Relaxed surfaces of Ca2Ag5 (Ibam)

Miller indices refer to the conventional cell with roughly a = 7.7 Å, b = 13.1 Å, c = 6.2 Å. A slab's termination, or an adsorbate's site, needn't be the most stable one. Unless it was free, the lattice is the bulk crystal's, which may come from another functional.

A (010) slab (40 Ag and 16 Ca atoms), relaxed in r2SCAN:
56
Lattice="6.1182 0 0 0 15.4192 0 0 0 27.9174" pbc="T T F"
Ag 1.53 0 7.728
Ag 4.589 0 7.728
Ca 0 2.455 8.806
Ca 3.059 12.964 8.806
Ca 3.059 5.434 8.854
Ca 0 9.985 8.854
Ag 3.059 2.046 9.217
Ag 0 13.373 9.217
Ag 0 5.541 9.494
Ag 3.059 9.878 9.494
Ag 1.53 7.71 10.339
Ag 4.589 7.71 10.339
Ag 1.53 0 10.495
Ag 4.589 0 10.495
Ag 1.607 3.789 11.048
Ag 4.511 3.789 11.048
Ag 1.452 11.63 11.048
Ag 4.666 11.63 11.048
Ag 0 1.796 12.169
Ag 3.059 5.934 12.169
Ag 0 9.485 12.169
Ag 3.059 13.623 12.169
Ca 0 6.259 12.596
Ca 3.059 9.16 12.596
Ca 3.059 1.455 12.665
Ca 0 13.964 12.665
Ag 1.53 3.884 13.959
Ag 4.589 3.884 13.959
Ag 1.53 11.535 13.959
Ag 4.589 11.535 13.959
Ca 0 1.455 15.252
Ca 3.059 6.259 15.321
Ca 0 9.16 15.321
Ca 3.059 13.964 15.252
Ag 3.059 1.796 15.749
Ag 0 5.934 15.748
Ag 3.059 9.485 15.748
Ag 0 13.623 15.749
Ag 1.452 3.789 16.869
Ag 4.666 3.789 16.869
Ag 1.607 11.63 16.869
Ag 4.511 11.63 16.869
Ag 1.53 0 17.423
Ag 4.589 0 17.423
Ag 1.53 7.71 17.578
Ag 4.589 7.71 17.578
Ag 3.059 5.541 18.423
Ag 0 9.878 18.423
Ag 0 2.046 18.701
Ag 3.059 13.373 18.701
Ca 3.059 2.455 19.111
Ca 0 5.434 19.064
Ca 3.059 9.985 19.064
Ca 0 12.964 19.111
Ag 1.53 0 20.189
Ag 4.589 0 20.189

A (010) slab with H added as an adsorbate (40 Ag, 16 Ca and 1 H atoms), relaxed in r2SCAN with the first 30 atoms held:
57
Lattice="6.1182 0 0 0 15.4192 0 0 0 27.9174" pbc="T T F"
Ag 1.53 0 6.478
Ag 4.589 0 6.478
Ca 0 2.455 7.556
Ca 3.059 5.434 7.604
Ca 0 9.985 7.604
Ca 3.059 12.964 7.556
Ag 3.059 2.046 7.967
Ag 0 13.373 7.967
Ag 0 5.541 8.244
Ag 3.059 9.878 8.244
Ag 1.53 7.71 9.089
Ag 4.589 7.71 9.089
Ag 1.53 0 9.245
Ag 4.589 0 9.245
Ag 1.607 3.789 9.798
Ag 4.511 3.789 9.798
Ag 1.452 11.63 9.798
Ag 4.666 11.63 9.798
Ag 0 1.796 10.919
Ag 3.059 5.934 10.919
Ag 0 9.485 10.919
Ag 3.059 13.623 10.919
Ca 0 6.259 11.346
Ca 3.059 9.16 11.346
Ca 3.059 1.455 11.415
Ca 0 13.964 11.415
Ag 1.53 3.884 12.709
Ag 4.589 3.884 12.709
Ag 1.53 11.535 12.709
Ag 4.589 11.535 12.709
Ca 6.11 1.451 14.007
Ca 3.049 13.97 13.989
Ca 3.076 6.245 14.101
Ca 0.001 9.169 14.074
Ag 3.069 1.808 14.508
Ag 0.019 5.925 14.502
Ag 3.068 9.476 14.505
Ag 6.113 13.645 14.51
Ag 1.441 3.776 15.577
Ag 1.596 11.629 15.607
Ag 4.503 11.637 15.607
Ag 4.636 3.828 15.662
Ag 1.535 0.023 16.178
Ag 4.547 15.401 16.164
Ag 1.531 7.685 16.307
Ag 4.606 7.636 16.357
Ag 6.108 9.864 17.143
Ag 3.076 5.539 17.297
Ag 6.04 2.019 17.422
Ag 3.029 13.36 17.457
Ca 3.057 9.959 17.775
Ca 0.112 5.366 17.882
Ca 6.093 12.969 17.858
Ca 2.956 2.54 17.951
H 2.218 4.679 18.712
Ag 1.478 0.005 18.937
Ag 4.517 0.011 18.926

A (010) slab with H added as an adsorbate (40 Ag, 16 Ca and 1 H atoms), relaxed in r2SCAN with the first 30 atoms held:
57
Lattice="6.1182 0 0 0 15.4192 0 0 0 27.9174" pbc="T T F"
Ag 1.53 0 6.478
Ag 4.589 0 6.478
Ca 0 2.455 7.556
Ca 3.059 5.434 7.604
Ca 0 9.985 7.604
Ca 3.059 12.964 7.556
Ag 3.059 2.046 7.967
Ag 0 13.373 7.967
Ag 0 5.541 8.244
Ag 3.059 9.878 8.244
Ag 1.53 7.71 9.089
Ag 4.589 7.71 9.089
Ag 1.53 0 9.245
Ag 4.589 0 9.245
Ag 1.607 3.789 9.798
Ag 4.511 3.789 9.798
Ag 1.452 11.63 9.798
Ag 4.666 11.63 9.798
Ag 0 1.796 10.919
Ag 3.059 5.934 10.919
Ag 0 9.485 10.919
Ag 3.059 13.623 10.919
Ca 0 6.259 11.346
Ca 3.059 9.16 11.346
Ca 3.059 1.455 11.415
Ca 0 13.964 11.415
Ag 1.53 3.884 12.709
Ag 4.589 3.884 12.709
Ag 1.53 11.535 12.709
Ag 4.589 11.535 12.709
Ca 0 1.458 14.031
Ca 3.059 13.974 14.019
Ca 3.059 6.264 14.066
Ca 0 9.146 14.057
Ag 3.059 1.82 14.494
Ag 0 5.928 14.48
Ag 3.059 9.484 14.489
Ag 0 13.667 14.536
Ag 1.468 3.819 15.615
Ag 4.65 3.819 15.615
Ag 1.583 11.619 15.598
Ag 4.535 11.619 15.598
Ag 1.536 0.047 16.215
Ag 4.583 0.047 16.215
Ag 1.523 7.7 16.311
Ag 4.595 7.7 16.311
Ag 3.059 5.547 17.197
Ag 0 9.872 17.169
Ag 0 2.095 17.421
Ag 3.059 13.344 17.351
Ca 0 5.438 17.821
Ca 3.059 9.967 17.776
Ca 3.059 2.431 17.878
Ca 0 12.97 17.893
Ag 1.602 15.32 19.012
Ag 4.516 15.32 19.012
H 0 14.479 19.668

A (010) slab with H added as an adsorbate (40 Ag, 16 Ca and 1 H atoms), relaxed in r2SCAN with the first 30 atoms held:
57
Lattice="6.1182 0 0 0 15.4192 0 0 0 27.9174" pbc="T T F"
Ag 1.53 0 6.478
Ag 4.589 0 6.478
Ca 0 2.455 7.556
Ca 3.059 5.434 7.604
Ca 0 9.985 7.604
Ca 3.059 12.964 7.556
Ag 3.059 2.046 7.967
Ag 0 13.373 7.967
Ag 0 5.541 8.244
Ag 3.059 9.878 8.244
Ag 1.53 7.71 9.089
Ag 4.589 7.71 9.089
Ag 1.53 0 9.245
Ag 4.589 0 9.245
Ag 1.607 3.789 9.798
Ag 4.511 3.789 9.798
Ag 1.452 11.63 9.798
Ag 4.666 11.63 9.798
Ag 0 1.796 10.919
Ag 3.059 5.934 10.919
Ag 0 9.485 10.919
Ag 3.059 13.623 10.919
Ca 0 6.259 11.346
Ca 3.059 9.16 11.346
Ca 3.059 1.455 11.415
Ca 0 13.964 11.415
Ag 1.53 3.884 12.709
Ag 4.589 3.884 12.709
Ag 1.53 11.535 12.709
Ag 4.589 11.535 12.709
Ca 0 1.451 14.009
Ca 3.059 13.971 13.989
Ca 3.059 6.25 14.09
Ca 0 9.17 14.07
Ag 3.059 1.806 14.512
Ag 0 5.926 14.502
Ag 3.059 9.476 14.5
Ag 0 13.64 14.507
Ag 1.466 3.811 15.617
Ag 4.652 3.811 15.617
Ag 1.607 11.631 15.607
Ag 4.511 11.631 15.607
Ag 1.55 15.417 16.172
Ag 4.569 15.417 16.172
Ag 1.525 7.653 16.325
Ag 4.593 7.653 16.325
Ag 0 9.856 17.137
Ag 3.059 5.534 17.294
Ag 0 2.029 17.413
Ag 3.059 13.36 17.459
Ca 3.059 9.949 17.77
Ca 3.059 2.507 17.935
Ca 0 5.37 17.871
Ca 0 12.956 17.858
H 3.059 4.657 18.857
Ag 1.525 15.413 18.932
Ag 4.594 15.413 18.932

A (010) slab with H added as an adsorbate (40 Ag, 16 Ca and 1 H atoms), relaxed in r2SCAN with the first 30 atoms held:
57
Lattice="6.1182 0 0 0 15.4192 0 0 0 27.9174" pbc="T T F"
Ag 1.53 0 6.478
Ag 4.589 0 6.478
Ca 0 2.455 7.556
Ca 3.059 5.434 7.604
Ca 0 9.985 7.604
Ca 3.059 12.964 7.556
Ag 3.059 2.046 7.967
Ag 0 13.373 7.967
Ag 0 5.541 8.244
Ag 3.059 9.878 8.244
Ag 1.53 7.71 9.089
Ag 4.589 7.71 9.089
Ag 1.53 0 9.245
Ag 4.589 0 9.245
Ag 1.607 3.789 9.798
Ag 4.511 3.789 9.798
Ag 1.452 11.63 9.798
Ag 4.666 11.63 9.798
Ag 0 1.796 10.919
Ag 3.059 5.934 10.919
Ag 0 9.485 10.919
Ag 3.059 13.623 10.919
Ca 0 6.259 11.346
Ca 3.059 9.16 11.346
Ca 3.059 1.455 11.415
Ca 0 13.964 11.415
Ag 1.53 3.884 12.709
Ag 4.589 3.884 12.709
Ag 1.53 11.535 12.709
Ag 4.589 11.535 12.709
Ca 0.009 1.454 14.002
Ca 3.066 6.242 14.031
Ca 6.112 9.177 14.031
Ca 3.05 13.965 14.002
Ag 3.07 1.81 14.508
Ag 0.026 5.932 14.491
Ag 3.033 9.488 14.491
Ag 6.107 13.609 14.508
Ag 1.482 3.82 15.643
Ag 4.727 3.779 15.635
Ag 1.577 11.599 15.643
Ag 4.451 11.64 15.635
Ag 1.53 0 16.164
Ag 4.589 0 16.174
Ag 4.589 7.71 16.209
Ag 1.53 7.71 16.286
Ag 3.152 5.528 17.165
Ag 6.025 9.891 17.165
Ag 0.025 2.047 17.46
Ag 3.035 13.372 17.46
Ca 0.112 5.564 17.842
Ca 2.948 9.855 17.842
Ca 3.09 2.45 17.859
Ca 6.088 12.969 17.859
H 1.53 7.71 18.113
Ag 1.53 0 18.933
Ag 4.589 0 18.944

A (010) slab with CO added as an adsorbate (40 Ag, 1 C, 16 Ca and 1 O atoms), relaxed in r2SCAN with the first 30 atoms held:
58
Lattice="6.1182 0 0 0 15.4192 0 0 0 27.9174" pbc="T T F"
Ag 1.53 0 6.478
Ag 4.589 0 6.478
Ca 0 2.455 7.556
Ca 3.059 5.434 7.604
Ca 0 9.985 7.604
Ca 3.059 12.964 7.556
Ag 3.059 2.046 7.967
Ag 0 13.373 7.967
Ag 0 5.541 8.244
Ag 3.059 9.878 8.244
Ag 1.53 7.71 9.089
Ag 4.589 7.71 9.089
Ag 1.53 0 9.245
Ag 4.589 0 9.245
Ag 1.607 3.789 9.798
Ag 4.511 3.789 9.798
Ag 1.452 11.63 9.798
Ag 4.666 11.63 9.798
Ag 0 1.796 10.919
Ag 3.059 5.934 10.919
Ag 0 9.485 10.919
Ag 3.059 13.623 10.919
Ca 0 6.259 11.346
Ca 3.059 9.16 11.346
Ca 3.059 1.455 11.415
Ca 0 13.964 11.415
Ag 1.53 3.884 12.709
Ag 4.589 3.884 12.709
Ag 1.53 11.535 12.709
Ag 4.589 11.535 12.709
Ca 0.007 1.451 13.999
Ca 3.067 6.231 14.023
Ca 6.113 9.196 14.047
Ca 3.053 13.941 14.021
Ag 3.043 9.529 14.445
Ag 3.067 1.827 14.516
Ag 0.015 5.955 14.481
Ag 6.103 13.582 14.515
Ag 1.45 3.824 15.645
Ag 4.735 3.8 15.638
Ag 1.589 11.598 15.661
Ag 4.493 11.588 15.682
Ag 1.526 0.001 16.158
Ag 4.595 0.004 16.164
Ag 1.584 7.74 16.211
Ag 4.555 7.762 16.184
Ag 3.128 5.555 17.097
Ag 6.086 9.848 17.257
Ag 3.052 13.385 17.444
Ag 0.018 2.046 17.451
Ca 3.08 2.465 17.837
Ca 0.072 5.685 17.896
Ca 2.98 9.906 17.923
Ca 6.108 12.969 17.876
C 1.246 8.287 18.68
Ag 1.539 0.014 18.927
Ag 4.588 0.01 18.934
O 0.642 7.467 19.327

A (010) slab with CO added as an adsorbate (40 Ag, 1 C, 16 Ca and 1 O atoms), relaxed in r2SCAN with the first 30 atoms held:
58
Lattice="6.1182 0 0 0 15.4192 0 0 0 27.9174" pbc="T T F"
Ag 1.53 0 6.478
Ag 4.589 0 6.478
Ca 0 2.455 7.556
Ca 3.059 5.434 7.604
Ca 0 9.985 7.604
Ca 3.059 12.964 7.556
Ag 3.059 2.046 7.967
Ag 0 13.373 7.967
Ag 0 5.541 8.244
Ag 3.059 9.878 8.244
Ag 1.53 7.71 9.089
Ag 4.589 7.71 9.089
Ag 1.53 0 9.245
Ag 4.589 0 9.245
Ag 1.607 3.789 9.798
Ag 4.511 3.789 9.798
Ag 1.452 11.63 9.798
Ag 4.666 11.63 9.798
Ag 0 1.796 10.919
Ag 3.059 5.934 10.919
Ag 0 9.485 10.919
Ag 3.059 13.623 10.919
Ca 0 6.259 11.346
Ca 3.059 9.16 11.346
Ca 3.059 1.455 11.415
Ca 0 13.964 11.415
Ag 1.53 3.884 12.709
Ag 4.589 3.884 12.709
Ag 1.53 11.535 12.709
Ag 4.589 11.535 12.709
Ca 6.115 1.454 14.003
Ca 3.055 13.969 13.992
Ca 3.054 6.255 14.073
Ca 6.105 9.18 14.07
Ag 3.056 1.826 14.509
Ag 6.111 5.969 14.497
Ag 3.049 9.512 14.489
Ag 6.115 13.647 14.502
Ag 1.422 3.813 15.614
Ag 4.675 3.817 15.624
Ag 1.593 11.646 15.616
Ag 4.507 11.647 15.615
Ag 1.543 0.007 16.165
Ag 4.574 -0.001 16.164
Ag 1.526 7.732 16.296
Ag 4.547 7.724 16.312
Ag 3.033 5.537 17.176
Ag 6.102 9.882 17.16
Ag 0 2.03 17.414
Ag 3.052 13.377 17.461
Ca 3.045 10.009 17.805
Ca 3.067 2.462 17.864
Ca 6.064 5.537 17.885
Ca 6.112 12.965 17.865
Ag 1.511 15.403 18.933
Ag 4.605 15.406 18.933
C 2.14 4.41 19.074
O 1.399 5.089 19.721

A (010) slab with CO added as an adsorbate (40 Ag, 1 C, 16 Ca and 1 O atoms), relaxed in r2SCAN with the first 30 atoms held:
58
Lattice="6.1182 0 0 0 15.4192 0 0 0 27.9174" pbc="T T F"
Ag 1.53 0 6.478
Ag 4.589 0 6.478
Ca 0 2.455 7.556
Ca 3.059 5.434 7.604
Ca 0 9.985 7.604
Ca 3.059 12.964 7.556
Ag 3.059 2.046 7.967
Ag 0 13.373 7.967
Ag 0 5.541 8.244
Ag 3.059 9.878 8.244
Ag 1.53 7.71 9.089
Ag 4.589 7.71 9.089
Ag 1.53 0 9.245
Ag 4.589 0 9.245
Ag 1.607 3.789 9.798
Ag 4.511 3.789 9.798
Ag 1.452 11.63 9.798
Ag 4.666 11.63 9.798
Ag 0 1.796 10.919
Ag 3.059 5.934 10.919
Ag 0 9.485 10.919
Ag 3.059 13.623 10.919
Ca 0 6.259 11.346
Ca 3.059 9.16 11.346
Ca 3.059 1.455 11.415
Ca 0 13.964 11.415
Ag 1.53 3.884 12.709
Ag 4.589 3.884 12.709
Ag 1.53 11.535 12.709
Ag 4.589 11.535 12.709
Ca 3.052 6.314 14.013
Ca 6.113 9.099 14.01
Ca 6.107 1.441 14.114
Ca 3.061 13.993 14.109
Ag 6.11 5.938 14.458
Ag 3.052 9.482 14.455
Ag 3.052 1.709 14.64
Ag 6.113 13.741 14.672
Ag 1.56 3.901 15.548
Ag 4.527 3.907 15.544
Ag 1.47 11.517 15.538
Ag 4.642 11.512 15.534
Ag 1.521 7.71 16.272
Ag 4.579 7.711 16.272
Ag 1.535 0.025 16.485
Ag 4.581 0.024 16.56
Ag 6.09 2.375 17.211
Ag 3.046 5.599 17.24
Ag 6.113 9.823 17.229
Ag 3.064 13.064 17.155
Ca 6.105 5.494 17.792
Ca 3.054 9.938 17.781
Ca 3.031 2.487 17.965
Ca 6.116 12.978 17.983
Ag 0.139 0.394 19.015
Ag 2.983 15.054 18.964
C 5.938 13.9 20.392
O 5.859 14.031 21.531

A (130) slab (30 Ag and 12 Ca atoms), relaxed in r2SCAN:
42
Lattice="6.1182 0 0 3.0591 13.2409 0 0 0 25.3544" pbc="T T F"
Ca 6.118 8.043 7.518
Ag 1.595 5.257 7.69
Ag 4.523 5.257 7.69
Ag 3.059 7.645 7.981
Ag 3.059 2.794 8.35
Ca 6.118 2.913 8.883
Ca 3.059 10.771 8.875
Ag 1.635 0.251 9.002
Ag 4.483 0.251 9.002
Ag 6.118 10.807 9.391
Ag 6.118 5.983 10.034
Ag 4.654 8.427 10.199
Ag 7.582 8.427 10.199
Ca 3.059 5.517 10.317
Ca 3.059 1.7 11.286
Ag 4.595 12.01 11.432
Ag 7.641 12.01 11.432
Ag 6.118 1.147 11.501
Ag 3.059 9.644 12.151
Ca 6.118 4.205 12.622
Ag 4.57 6.959 12.677
Ag 7.666 6.959 12.677
Ca 6.118 9.714 12.732
Ag 3.059 4.275 13.204
Ag 1.523 1.909 13.922
Ag 4.595 1.909 13.922
Ag 6.118 12.772 13.853
Ca 3.059 12.219 14.069
Ca 3.059 8.401 15.037
Ag 1.464 5.492 15.155
Ag 4.654 5.492 15.155
Ag 6.118 7.936 15.321
Ag 6.118 3.112 15.964
Ag 1.424 0.427 16.353
Ag 4.694 0.427 16.353
Ca 3.059 3.148 16.479
Ca 6.118 11.006 16.471
Ag 3.059 11.125 17.004
Ag 3.059 6.273 17.373
Ag 4.523 8.662 17.665
Ag 7.713 8.662 17.665
Ca 6.118 5.876 17.837

A (130) slab with H added as an adsorbate (30 Ag, 12 Ca and 1 H atoms), relaxed in r2SCAN with the first 23 atoms held:
43
Lattice="6.1182 0 0 3.0591 13.2409 0 0 0 25.3544" pbc="T T F"
Ca 6.118 8.043 6.268
Ag 1.595 5.257 6.44
Ag 4.523 5.257 6.44
Ag 3.059 7.645 6.731
Ag 3.059 2.794 7.1
Ca 6.118 2.913 7.633
Ca 3.059 10.771 7.625
Ag 1.635 0.251 7.752
Ag 4.483 0.251 7.752
Ag 6.118 10.807 8.141
Ag 6.118 5.983 8.784
Ag 4.654 8.427 8.949
Ag 7.582 8.427 8.949
Ca 3.059 5.517 9.067
Ca 3.059 1.7 10.036
Ag 4.595 12.01 10.182
Ag 7.641 12.01 10.182
Ag 6.118 1.147 10.251
Ag 3.059 9.644 10.901
Ca 6.118 4.205 11.372
Ag 4.57 6.959 11.427
Ag 7.666 6.959 11.427
Ca 6.118 9.714 11.482
Ag 3.061 4.266 11.972
Ag 6.116 12.758 12.525
Ag 1.525 1.891 12.677
Ag 4.597 1.883 12.674
Ca 3.058 12.233 12.818
Ca 3.055 8.421 13.782
Ag 1.468 5.518 13.91
Ag 4.647 5.524 13.909
Ag 6.116 7.972 14.086
Ag 6.113 3.17 14.678
Ag 1.355 0.494 15.198
Ag 4.763 0.496 15.197
Ca 3.059 3.141 15.238
Ca 6.117 11.133 15.252
Ag 3.056 11.127 15.735
H 3.06 0.73 15.978
Ag 3.055 6.321 16.123
Ag 4.535 8.717 16.396
Ag 7.697 8.717 16.401
Ca 6.115 5.906 16.584

A (130) slab with H added as an adsorbate (30 Ag, 12 Ca and 1 H atoms), relaxed in r2SCAN with the first 23 atoms held:
43
Lattice="6.1182 0 0 3.0591 13.2409 0 0 0 25.3544" pbc="T T F"
Ca 6.118 8.043 6.268
Ag 1.595 5.257 6.44
Ag 4.523 5.257 6.44
Ag 3.059 7.645 6.731
Ag 3.059 2.794 7.1
Ca 6.118 2.913 7.633
Ca 3.059 10.771 7.625
Ag 1.635 0.251 7.752
Ag 4.483 0.251 7.752
Ag 6.118 10.807 8.141
Ag 6.118 5.983 8.784
Ag 4.654 8.427 8.949
Ag 7.582 8.427 8.949
Ca 3.059 5.517 9.067
Ca 3.059 1.7 10.036
Ag 4.595 12.01 10.182
Ag 7.641 12.01 10.182
Ag 6.118 1.147 10.251
Ag 3.059 9.644 10.901
Ca 6.118 4.205 11.372
Ag 4.57 6.959 11.427
Ag 7.666 6.959 11.427
Ca 6.118 9.714 11.482
Ag 3.046 4.278 11.966
Ag 6.129 12.765 12.593
Ag 1.564 1.917 12.671
Ag 4.592 1.922 12.682
Ca 3.065 12.217 12.818
Ca 3.026 8.372 13.783
Ag 1.475 5.509 13.948
Ag 4.642 5.509 13.866
Ag 6.079 7.929 14.071
Ag 6.168 3.105 14.686
Ag 4.679 0.417 15.091
Ag 1.429 0.463 15.108
Ca 6.089 11.021 15.248
Ca 3.139 3.194 15.386
Ag 3.021 11.105 15.736
Ag 3.012 6.199 16.205
Ag 4.476 8.647 16.38
Ag 7.661 8.571 16.371
Ca 5.973 5.772 16.614
H 3.861 4.778 17.078

A (130) slab with CO added as an adsorbate (30 Ag, 1 C, 12 Ca and 1 O atoms), relaxed in r2SCAN with the first 23 atoms held:
44
Lattice="6.1182 0 0 3.0591 13.2409 0 0 0 25.3544" pbc="T T F"
Ca 6.118 8.043 6.268
Ag 1.595 5.257 6.44
Ag 4.523 5.257 6.44
Ag 3.059 7.645 6.731
Ag 3.059 2.794 7.1
Ca 6.118 2.913 7.633
Ca 3.059 10.771 7.625
Ag 1.635 0.251 7.752
Ag 4.483 0.251 7.752
Ag 6.118 10.807 8.141
Ag 6.118 5.983 8.784
Ag 4.654 8.427 8.949
Ag 7.582 8.427 8.949
Ca 3.059 5.517 9.067
Ca 3.059 1.7 10.036
Ag 4.595 12.01 10.182
Ag 7.641 12.01 10.182
Ag 6.118 1.147 10.251
Ag 3.059 9.644 10.901
Ca 6.118 4.205 11.372
Ag 4.57 6.959 11.427
Ag 7.666 6.959 11.427
Ca 6.118 9.714 11.482
Ag 3.065 4.292 11.979
Ag 6.113 12.771 12.589
Ag 1.528 1.925 12.667
Ag 4.581 1.914 12.659
Ca 3.057 12.222 12.808
Ca 3.064 8.396 13.779
Ag 1.451 5.508 13.915
Ag 4.685 5.529 13.909
Ag 6.128 7.97 14.094
Ag 6.099 3.127 14.676
Ag 1.426 0.434 15.078
Ag 4.693 0.442 15.077
Ca 6.13 11.037 15.232
Ca 3.043 3.175 15.261
Ag 3.066 11.146 15.734
Ag 3.072 6.27 16.122
Ag 4.531 8.693 16.395
Ag 7.744 8.681 16.408
Ca 6.177 5.928 16.687
C 4.01 4.361 17.215
O 4.743 4.678 18.103

A (130) slab with CO added as an adsorbate (30 Ag, 1 C, 12 Ca and 1 O atoms), relaxed in r2SCAN with the first 23 atoms held:
44
Lattice="6.1182 0 0 3.0591 13.2409 0 0 0 25.3544" pbc="T T F"
Ca 6.118 8.043 6.268
Ag 1.595 5.257 6.44
Ag 4.523 5.257 6.44
Ag 3.059 7.645 6.731
Ag 3.059 2.794 7.1
Ca 6.118 2.913 7.633
Ca 3.059 10.771 7.625
Ag 1.635 0.251 7.752
Ag 4.483 0.251 7.752
Ag 6.118 10.807 8.141
Ag 6.118 5.983 8.784
Ag 4.654 8.427 8.949
Ag 7.582 8.427 8.949
Ca 3.059 5.517 9.067
Ca 3.059 1.7 10.036
Ag 4.595 12.01 10.182
Ag 7.641 12.01 10.182
Ag 6.118 1.147 10.251
Ag 3.059 9.644 10.901
Ca 6.118 4.205 11.372
Ag 4.57 6.959 11.427
Ag 7.666 6.959 11.427
Ca 6.118 9.714 11.482
Ag 3.061 4.286 11.965
Ag 6.113 12.777 12.593
Ag 1.524 1.923 12.671
Ag 4.595 1.914 12.668
Ca 3.053 12.23 12.814
Ca 3.049 8.404 13.787
Ag 1.443 5.49 13.916
Ag 4.667 5.497 13.916
Ag 6.111 7.942 14.096
Ag 6.11 3.105 14.723
Ag 1.421 0.434 15.104
Ag 4.682 0.432 15.102
Ca 3.056 3.151 15.224
Ca 6.11 11.016 15.213
Ag 3.048 11.14 15.747
Ag 3.053 6.284 16.089
Ag 4.495 8.681 16.429
Ag 7.723 8.682 16.438
Ca 6.114 5.914 16.639
C 6.092 7.64 18.501
O 6.085 8.319 19.423

A (110) slab (20 Ag and 8 Ca atoms), relaxed in r2SCAN:
28
Lattice="6.1182 0 0 3.0591 7.513 0 0 0 27.141" pbc="T T F"
Ca 6.118 0.941 7.786
Ag 3.059 1.141 8.188
Ca 6.118 5.715 8.467
Ag 1.605 3.278 9.054
Ag 4.513 3.278 9.054
Ag 3.059 5.652 9.194
Ag 1.535 0.192 10.414
Ag 4.584 0.192 10.414
Ag 6.118 2.533 11.179
Ag 4.638 5.049 11.498
Ag 7.598 5.049 11.498
Ca 3.059 2.449 11.776
Ag 6.118 6.97 12.998
Ca 3.059 7.512 13.104
Ca 6.118 3.957 14.037
Ag 3.059 4.499 14.143
Ca 3.059 1.507 15.365
Ag 4.539 6.42 15.643
Ag 7.697 6.42 15.643
Ag 6.118 1.422 15.962
Ag 1.535 3.764 16.727
Ag 4.584 3.764 16.727
Ag 6.118 5.817 17.947
Ag 1.605 0.678 18.087
Ag 4.513 0.678 18.087
Ca 3.059 5.754 18.674
Ag 3.059 2.815 18.953
Ca 6.118 3.015 19.355

A (110) slab with H added as an adsorbate (20 Ag, 8 Ca and 1 H atoms), relaxed in r2SCAN with the first 14 atoms held:
29
Lattice="6.1182 0 0 3.0591 7.513 0 0 0 27.141" pbc="T T F"
Ca 6.118 0.941 6.536
Ag 3.059 1.141 6.938
Ca 6.118 5.715 7.217
Ag 1.605 3.278 7.804
Ag 4.513 3.278 7.804
Ag 3.059 5.652 7.944
Ag 1.535 0.192 9.164
Ag 4.584 0.192 9.164
Ag 6.118 2.533 9.929
Ag 4.638 5.049 10.248
Ag 7.598 5.049 10.248
Ca 3.059 2.449 10.526
Ag 6.118 6.97 11.748
Ca 3.059 7.512 11.854
Ca 6.121 3.973 12.78
Ag 3.061 4.489 12.871
Ca 3.03 1.488 14.15
Ag 4.496 6.42 14.414
Ag 7.69 6.39 14.373
Ag 6.083 1.43 14.7
Ag 4.534 3.754 15.427
Ag 1.533 3.733 15.533
Ag 6.119 5.798 16.662
Ag 4.52 0.62 16.831
Ag 1.559 0.662 16.84
Ca 3.102 5.671 17.519
Ag 3.001 2.746 17.747
Ca 5.985 3.024 18.105
H 3.868 3.821 18.926

A (110) slab with H added as an adsorbate (20 Ag, 8 Ca and 1 H atoms), relaxed in r2SCAN with the first 14 atoms held:
29
Lattice="6.1182 0 0 3.0591 7.513 0 0 0 27.141" pbc="T T F"
Ca 6.118 0.941 6.536
Ag 3.059 1.141 6.938
Ca 6.118 5.715 7.217
Ag 1.605 3.278 7.804
Ag 4.513 3.278 7.804
Ag 3.059 5.652 7.944
Ag 1.535 0.192 9.164
Ag 4.584 0.192 9.164
Ag 6.118 2.533 9.929
Ag 4.638 5.049 10.248
Ag 7.598 5.049 10.248
Ca 3.059 2.449 10.526
Ag 6.118 6.97 11.748
Ca 3.059 7.512 11.854
Ca 6.118 3.974 12.779
Ag 3.059 4.485 12.877
Ca 3.059 1.486 14.147
Ag 4.526 6.398 14.399
Ag 7.711 6.398 14.399
Ag 6.118 1.428 14.702
Ag 1.563 3.738 15.484
Ag 4.555 3.738 15.484
Ag 6.118 5.772 16.681
Ag 1.592 0.628 16.822
Ag 4.526 0.628 16.822
Ca 3.059 5.675 17.529
Ag 3.059 2.735 17.738
Ca 6.118 2.992 18.096
H 3.059 3.865 19.087

A (110) slab with CO added as an adsorbate (20 Ag, 1 C, 8 Ca and 1 O atoms), relaxed in r2SCAN with the first 14 atoms held:
30
Lattice="6.1182 0 0 3.0591 7.513 0 0 0 27.141" pbc="T T F"
Ca 6.118 0.941 6.536
Ag 3.059 1.141 6.938
Ca 6.118 5.715 7.217
Ag 1.605 3.278 7.804
Ag 4.513 3.278 7.804
Ag 3.059 5.652 7.944
Ag 1.535 0.192 9.164
Ag 4.584 0.192 9.164
Ag 6.118 2.533 9.929
Ag 4.638 5.049 10.248
Ag 7.598 5.049 10.248
Ca 3.059 2.449 10.526
Ag 6.118 6.97 11.748
Ca 3.059 7.512 11.854
Ca 6.121 3.964 12.767
Ag 3.063 4.511 12.906
Ca 3.066 1.536 14.14
Ag 4.565 6.425 14.388
Ag 7.698 6.431 14.402
Ag 6.124 1.415 14.671
Ag 4.635 3.78 15.492
Ag 7.622 3.773 15.481
Ag 6.132 5.84 16.712
Ag 1.594 0.696 16.816
Ag 4.534 0.702 16.818
Ca 3.069 5.769 17.476
Ag 3.073 2.831 17.642
Ca 6.085 3.003 18.25
C 2.154 4.264 19.193
O 7.532 3.731 19.974

A (110) slab with CO added as an adsorbate (20 Ag, 1 C, 8 Ca and 1 O atoms), relaxed in r2SCAN with the first 14 atoms held:
30
Lattice="6.1182 0 0 3.0591 7.513 0 0 0 27.141" pbc="T T F"
Ca 6.118 0.941 6.536
Ag 3.059 1.141 6.938
Ca 6.118 5.715 7.217
Ag 1.605 3.278 7.804
Ag 4.513 3.278 7.804
Ag 3.059 5.652 7.944
Ag 1.535 0.192 9.164
Ag 4.584 0.192 9.164
Ag 6.118 2.533 9.929
Ag 4.638 5.049 10.248
Ag 7.598 5.049 10.248
Ca 3.059 2.449 10.526
Ag 6.118 6.97 11.748
Ca 3.059 7.512 11.854
Ca 6.104 3.959 12.783
Ag 3.047 4.512 12.883
Ca 3.053 1.521 14.107
Ag 4.552 6.404 14.388
Ag 7.689 6.438 14.391
Ag 6.117 1.435 14.716
Ag 1.56 3.789 15.438
Ag 4.571 3.761 15.505
Ag 6.135 5.74 16.72
Ag 1.613 0.589 16.781
Ag 4.488 0.632 16.796
Ag 3.016 2.762 17.644
Ca 3.078 5.766 17.58
Ca 6.118 2.877 18.128
C 1.862 4.036 19.255
O 2.501 4.915 19.755
